Relaxed structures: Fm-3m Ca(111) on I41/amd Zr9S2(001)

15 cells of Ca(111) on 2 of Zr9S2(001), with [31-4] along [110]; the film is strained by −0.4% and −4.1% in the plane and +0.4% along its normal. The learned potential PET-MAD placed the film on the substrate, for up to three pairs of terminations. DFT then relaxed up to 6 Å on each side of the interface, with the rest of the substrate held and the rest of the film rigid, and the same atoms of each slab alone.

The interface (Ca60S24Zr108), relaxed in r2SCAN+rVV10:
192
Lattice="9.7849 9.7849 0 -9.7849 9.7849 0 0 0 38.4" pbc="T T F"
Zr -1.372 4.894 6.725
Zr 1.37 4.892 6.726
Zr -1.372 14.679 6.725
Zr 1.37 14.677 6.726
S -7.199 7.24 6.918
S -2.593 7.238 6.918
S 2.586 7.24 6.918
S 7.192 7.238 6.918
S -7.196 12.332 6.914
S -2.593 12.337 6.914
S 2.589 12.332 6.914
S 7.192 12.337 6.914
Zr 0 1.939 6.983
Zr -0.003 7.864 6.986
Zr 0 11.724 6.983
Zr -0.003 17.648 6.986
Zr -7.343 9.789 7.582
Zr -2.445 9.789 7.58
Zr 2.442 9.789 7.582
Zr 7.339 9.789 7.58
Zr -4.895 7.911 8.191
Zr 4.89 7.911 8.191
Zr -4.892 11.661 8.192
Zr 4.892 11.661 8.192
Zr -3.487 4.893 8.61
Zr 3.485 4.893 8.607
Zr -3.487 14.678 8.61
Zr 3.485 14.678 8.607
Zr -0.001 4.891 9.433
Zr -0.001 14.676 9.433
Zr 0 0 9.47
Zr -1.841 2.486 9.484
Zr 1.841 2.487 9.486
Zr -1.84 7.304 9.488
Zr 1.837 7.299 9.487
Zr 0 9.785 9.47
Zr -1.841 12.271 9.484
Zr 1.841 12.272 9.486
Zr -1.84 17.089 9.488
Zr 1.837 17.084 9.487
Zr -6.303 9.787 10.47
Zr -3.489 9.784 10.466
Zr 3.482 9.787 10.47
Zr 6.296 9.784 10.466
Zr -4.892 6.575 10.858
Zr 4.893 6.575 10.858
Zr -4.893 12.997 10.86
Zr 4.892 12.997 10.86
Zr -2.151 4.892 11.591
Zr 2.151 4.892 11.591
Zr -2.151 14.677 11.591
Zr 2.151 14.677 11.591
S -7.123 7.555 11.934
S -2.662 7.555 11.934
S 2.662 7.555 11.934
S 7.123 7.555 11.934
S -7.123 12.015 11.934
S -2.662 12.015 11.934
S 2.662 12.015 11.934
S 7.123 12.015 11.934
Zr 0 2.742 12.276
Zr 0 7.043 12.276
Zr 0 12.527 12.276
Zr 0 16.828 12.276
Zr -8.106 9.785 12.991
Zr -1.679 9.785 12.991
Zr 1.679 9.785 12.991
Zr 8.106 9.785 12.991
Zr -4.892 8.351 13.353
Zr 4.892 8.351 13.353
Zr -4.892 11.219 13.353
Zr 4.892 11.219 13.353
Zr -4.892 4.892 14.153
Zr 4.892 4.892 14.153
Zr -2.446 3.147 14.332
Zr 2.446 3.147 14.332
Zr -2.446 6.638 14.332
Zr 2.446 6.638 14.332
Zr -2.446 12.932 14.332
Zr 2.446 12.932 14.332
Zr -2.446 16.423 14.332
Zr 2.446 16.423 14.332
Zr 0 4.892 14.512
Zr 0 14.677 14.512
Zr 0 11.213 15.33
Zr 0.001 18.142 15.33
Zr 0.004 1.456 15.353
Zr 0.004 8.33 15.351
Zr -6.601 9.787 15.683
Zr -3.17 9.784 15.68
Zr 3.18 9.784 15.683
Zr 6.612 9.787 15.681
Zr -4.859 7.099 16.427
Zr 4.869 7.102 16.431
Zr -4.916 12.47 16.43
Zr 4.924 12.473 16.426
S -2.204 2.231 16.741
S 2.216 2.229 16.745
S -7.51 7.558 16.738
S -2.201 7.554 16.738
S 2.213 7.555 16.743
S 7.516 7.554 16.741
S -2.27 12.02 16.742
S 2.273 12.017 16.738
Zr -2.66 4.893 17.046
Zr -2.766 14.68 16.998
Zr 2.766 14.68 16.992
Zr 2.686 4.893 17.054
Zr 0.004 13.02 17.739
Zr 0.005 16.344 17.743
Zr 0.009 3.175 17.965
Zr 0.008 6.61 17.971
Zr -8.396 9.727 18.156
Zr 8.4 9.728 18.155
Zr -1.386 9.848 18.156
Zr 1.389 9.847 18.154
Zr -4.846 9.78 18.782
Zr 4.912 9.786 18.779
Zr -6.529 7.282 19.12
Zr 6.54 7.285 19.134
Zr -3.095 7.397 19.131
Zr 3.116 7.407 19.137
Zr -6.655 12.162 19.137
Zr 6.674 12.169 19.131
Zr -3.25 12.293 19.135
Zr 3.255 12.295 19.12
Zr -4.825 4.895 19.199
Zr 4.842 4.897 19.228
Zr -1.553 14.682 19.738
Zr 1.561 14.682 19.736
Zr -1.744 4.891 19.952
Zr 1.759 4.892 19.96
Ca 0.011 8.105 21.05
Ca 0.011 1.704 21.053
Ca 0.02 12.021 21.061
Ca 0.02 17.349 21.058
Ca -6.549 9.141 21.909
Ca 3.243 10.456 21.917
Ca 6.636 9.115 21.975
Ca -3.152 10.478 21.983
Ca -3.612 6.755 22.326
Ca 3.645 6.759 22.348
Ca -6.139 12.835 22.349
Ca 6.182 12.839 22.332
Ca 3 14.683 22.404
Ca -2.904 14.688 22.462
Ca -0.038 4.917 22.781
Ca 0.856 10.773 25.059
Ca 0.856 18.604 25.061
Ca 0.666 14.688 25.218
Ca -2.296 8.725 25.353
Ca 4.238 8.955 25.411
Ca -5.548 10.638 25.409
Ca 7.487 10.867 25.355
Ca -2.446 12.602 25.442
Ca -2.446 16.776 25.441
Ca 1.032 2.855 25.462
Ca -2.408 4.905 25.541
Ca 4.223 4.904 25.543
Ca -5.701 6.845 25.469
Ca 1.035 6.956 25.473
Ca 4.085 12.749 25.471
Ca -1.387 2.948 28.603
Ca -4.648 4.905 28.603
Ca 1.875 4.905 28.603
Ca -1.387 6.862 28.603
Ca 5.137 6.862 28.603
Ca -4.648 8.819 28.603
Ca 1.875 8.819 28.603
Ca 8.398 8.819 28.603
Ca -7.91 10.775 28.603
Ca -1.386 10.775 28.603
Ca 5.137 10.775 28.603
Ca -4.648 12.732 28.603
Ca 1.875 12.732 28.603
Ca -1.387 14.69 28.603
Ca 1.875 16.646 28.603
Ca -0.43 0.991 31.742
Ca 2.832 2.948 31.742
Ca -0.43 4.905 31.742
Ca -3.691 6.862 31.742
Ca 2.832 6.862 31.742
Ca -6.953 8.819 31.742
Ca -0.43 8.819 31.742
Ca 6.094 8.819 31.742
Ca -3.691 10.776 31.742
Ca 2.832 10.776 31.742
Ca -0.43 12.733 31.742
Ca 6.094 12.733 31.742
Ca -3.691 14.69 31.742
Ca 2.832 14.69 31.742
Ca -0.43 16.647 31.742

The strained slab of Fm-3m Ca(111) alone (Ca60), relaxed in r2SCAN+rVV10:
60
Lattice="9.7849 9.7849 0 -9.7849 9.7849 0 0 0 23.04" pbc="T T F"
Ca -0.02 0.994 6.772
Ca -0.02 4.907 6.789
Ca -3.28 6.866 6.775
Ca 3.241 6.865 6.772
Ca -6.541 8.823 6.779
Ca -0.016 8.821 6.77
Ca 6.503 8.821 6.776
Ca -3.28 10.781 6.773
Ca 3.242 10.779 6.775
Ca -6.543 12.735 6.778
Ca -0.02 12.736 6.777
Ca 6.504 12.734 6.778
Ca -3.282 14.694 6.775
Ca 3.243 14.693 6.777
Ca -0.018 16.65 6.775
Ca 0.932 2.947 9.925
Ca -2.33 4.906 9.926
Ca 4.192 4.907 9.923
Ca -5.59 6.863 9.925
Ca 0.932 6.864 9.925
Ca -2.329 8.821 9.923
Ca 4.192 8.821 9.922
Ca -5.59 10.778 9.925
Ca 0.932 10.778 9.926
Ca 7.456 10.776 9.924
Ca -2.33 12.735 9.924
Ca 4.193 12.733 9.924
Ca 0.932 14.692 9.924
Ca -2.33 16.649 9.923
Ca 0.934 18.605 9.924
Ca -1.354 2.942 13.131
Ca -4.616 4.899 13.131
Ca 1.907 4.899 13.131
Ca -1.354 6.856 13.131
Ca 5.169 6.856 13.131
Ca -4.616 8.813 13.131
Ca 1.907 8.813 13.131
Ca 8.431 8.813 13.131
Ca -7.877 10.77 13.131
Ca -1.354 10.77 13.131
Ca 5.169 10.77 13.131
Ca -4.616 12.727 13.131
Ca 1.907 12.727 13.131
Ca -1.354 14.684 13.131
Ca 1.907 16.641 13.131
Ca -0.397 0.986 16.27
Ca 2.864 2.942 16.27
Ca -0.397 4.899 16.27
Ca -3.659 6.856 16.27
Ca 2.864 6.856 16.27
Ca -6.921 8.813 16.27
Ca -0.397 8.813 16.27
Ca 6.126 8.813 16.27
Ca -3.659 10.77 16.27
Ca 2.864 10.77 16.27
Ca -0.397 12.727 16.27
Ca 6.126 12.727 16.27
Ca -3.659 14.684 16.27
Ca 2.864 14.684 16.27
Ca -0.397 16.641 16.27

The interface (Ca60S24Zr108), relaxed in r2SCAN+rVV10:
192
Lattice="9.7849 9.7849 0 -9.7849 9.7849 0 0 0 38.4" pbc="T T F"
Zr -0.009 3.088 6.597
Zr -0.005 6.695 6.598
Zr -0.009 12.873 6.597
Zr -0.005 16.48 6.598
Zr -7.316 8.022 7.425
Zr -2.486 8.044 7.436
Zr 2.469 8.022 7.425
Zr 7.299 8.044 7.436
Zr -7.312 11.542 7.431
Zr -2.48 11.534 7.431
Zr 2.473 11.542 7.431
Zr 7.305 11.534 7.431
Zr 0.001 -0.001 7.506
Zr 0.001 9.784 7.506
Zr -4.89 9.779 8.176
Zr 4.894 9.779 8.176
Zr -1.676 4.893 8.504
Zr 1.666 4.892 8.496
Zr -4.89 6.243 8.492
Zr 4.895 6.243 8.492
Zr -4.892 13.325 8.489
Zr 4.893 13.324 8.489
Zr -1.676 14.678 8.504
Zr 1.666 14.677 8.496
Zr 0.002 2.308 9.532
Zr 0 7.474 9.53
Zr 0.002 12.093 9.532
Zr 0 17.259 9.53
S -2.658 2.691 9.808
S 2.657 2.691 9.808
S -2.656 7.093 9.811
S 2.657 7.095 9.806
S -2.658 12.476 9.808
S 2.657 12.476 9.808
S -2.656 16.878 9.811
S 2.657 16.88 9.806
Zr -7.594 9.783 10.09
Zr -2.191 9.782 10.099
Zr 2.191 9.783 10.09
Zr 7.594 9.782 10.099
Zr -4.892 8.078 10.872
Zr 4.893 8.078 10.872
Zr -4.894 11.492 10.868
Zr 4.891 11.492 10.868
Zr -3.428 4.89 11.184
Zr 3.426 4.892 11.184
Zr -3.428 14.675 11.184
Zr 3.426 14.677 11.184
Zr 0 4.892 12.047
Zr 0 14.677 12.047
Zr -1.746 2.446 12.227
Zr 1.746 2.446 12.227
Zr -1.746 7.339 12.227
Zr 1.745 7.339 12.227
Zr -1.746 12.231 12.227
Zr 1.746 12.231 12.227
Zr -1.746 17.123 12.227
Zr 1.746 17.123 12.227
Zr 0 0 12.406
Zr 0 9.785 12.406
Zr -6.327 9.785 13.207
Zr -3.458 9.785 13.207
Zr 3.458 9.785 13.207
Zr 6.327 9.785 13.207
Zr -4.892 6.571 13.568
Zr 4.892 6.571 13.568
Zr -4.892 12.998 13.568
Zr 4.892 12.998 13.568
Zr -2.151 4.892 14.283
Zr 2.151 4.892 14.283
Zr -2.151 14.677 14.283
Zr 2.151 14.677 14.283
S -7.123 7.555 14.626
S -2.662 7.555 14.626
S 2.662 7.555 14.626
S 7.123 7.555 14.626
S -7.123 12.015 14.626
S -2.662 12.015 14.626
S 2.662 12.015 14.626
S 7.123 12.015 14.626
Zr 0 2.742 14.968
Zr 0 7.043 14.968
Zr 0 12.527 14.968
Zr 0 16.828 14.968
Zr -8.107 9.787 15.692
Zr -1.675 9.787 15.695
Zr 1.666 9.784 15.692
Zr 8.119 9.784 15.685
Zr -4.891 8.357 16.042
Zr 4.892 8.382 16.069
Zr -4.89 11.215 16.059
Zr 4.892 11.182 16.059
Zr -2.436 3.066 17.035
Zr 2.439 6.72 17.043
Zr 2.434 12.841 17.041
Zr 4.892 14.648 17.035
Zr -2.439 16.496 17.037
Zr 2.425 3.063 17.083
Zr 0.006 4.892 17.097
Zr 4.894 4.905 17.051
Zr -2.422 6.704 17.067
Zr -2.417 12.849 17.084
Zr 0.007 14.679 17.099
Zr 2.429 16.491 17.067
Zr 0.017 1.368 17.997
Zr -0.013 8.411 17.984
Zr -0.016 11.152 18.012
Zr 0.013 18.198 17.971
Zr -6.726 9.787 18.323
Zr -3.05 9.787 18.328
Zr 2.953 9.776 18.401
Zr 6.83 9.778 18.39
Zr -4.883 7.294 18.887
Zr -4.882 12.287 18.935
Zr 4.895 7.374 19.037
Zr 4.894 12.149 19.036
S -2.3 2.326 19.471
S 2.301 7.446 19.498
S 2.308 12.114 19.49
S -2.292 17.239 19.478
Zr -3.128 4.844 19.637
Zr 3.074 4.921 19.635
S -7.42 7.461 19.62
S -2.341 7.452 19.617
S -7.459 12.088 19.643
S -2.303 12.094 19.639
Zr 3.133 14.635 19.636
Zr -3.067 14.713 19.637
Zr -0.029 3.541 19.799
Zr -0.002 6.256 19.789
Zr 0.043 13.346 19.818
Zr 0.018 16.063 19.778
Ca -8.48 9.672 21.295
Ca -1.352 9.66 21.339
Ca 4.886 9.648 21.981
Ca -1.815 1.887 22.134
Ca -4.916 7.689 22.143
Ca -4.925 11.519 22.124
Ca 1.807 7.641 22.219
Ca 1.782 11.641 22.158
Ca -1.846 17.395 22.189
Ca 1.623 3.707 22.534
Ca 4.862 5.543 22.489
Ca -1.702 13.454 22.514
Ca 4.863 13.745 22.496
Ca -1.567 5.761 22.568
Ca 1.496 15.513 22.58
Ca -3.809 9.626 25.321
Ca 9.16 9.611 25.284
Ca 2.659 9.636 25.424
Ca -0.606 11.538 25.428
Ca 5.863 11.557 25.443
Ca -7.135 7.713 25.472
Ca -0.601 7.73 25.464
Ca 5.84 7.686 25.463
Ca -7.141 11.505 25.462
Ca -0.706 3.716 25.592
Ca 2.562 5.702 25.576
Ca -3.929 5.767 25.578
Ca -3.964 13.469 25.572
Ca 2.579 13.541 25.577
Ca -0.744 15.501 25.611
Ca 0.305 1.792 28.692
Ca -2.956 3.749 28.692
Ca 3.567 3.749 28.692
Ca 0.305 5.706 28.692
Ca -2.956 7.663 28.692
Ca 3.567 7.663 28.692
Ca -6.218 9.62 28.692
Ca 0.305 9.62 28.692
Ca 6.829 9.62 28.692
Ca -2.956 11.577 28.692
Ca 3.567 11.577 28.692
Ca 0.305 13.534 28.692
Ca -2.956 15.491 28.692
Ca 3.567 15.491 28.692
Ca 0.305 17.448 28.692
Ca 1.262 3.749 31.831
Ca -1.999 5.707 31.831
Ca 4.524 5.707 31.831
Ca -5.261 7.663 31.831
Ca 1.262 7.663 31.831
Ca -8.523 9.62 31.831
Ca -1.999 9.62 31.831
Ca 4.524 9.62 31.831
Ca -5.261 11.577 31.831
Ca 1.262 11.577 31.831
Ca 7.785 11.577 31.831
Ca -1.999 13.534 31.831
Ca 4.524 13.534 31.831
Ca 1.262 15.491 31.831
Ca -1.999 17.448 31.831
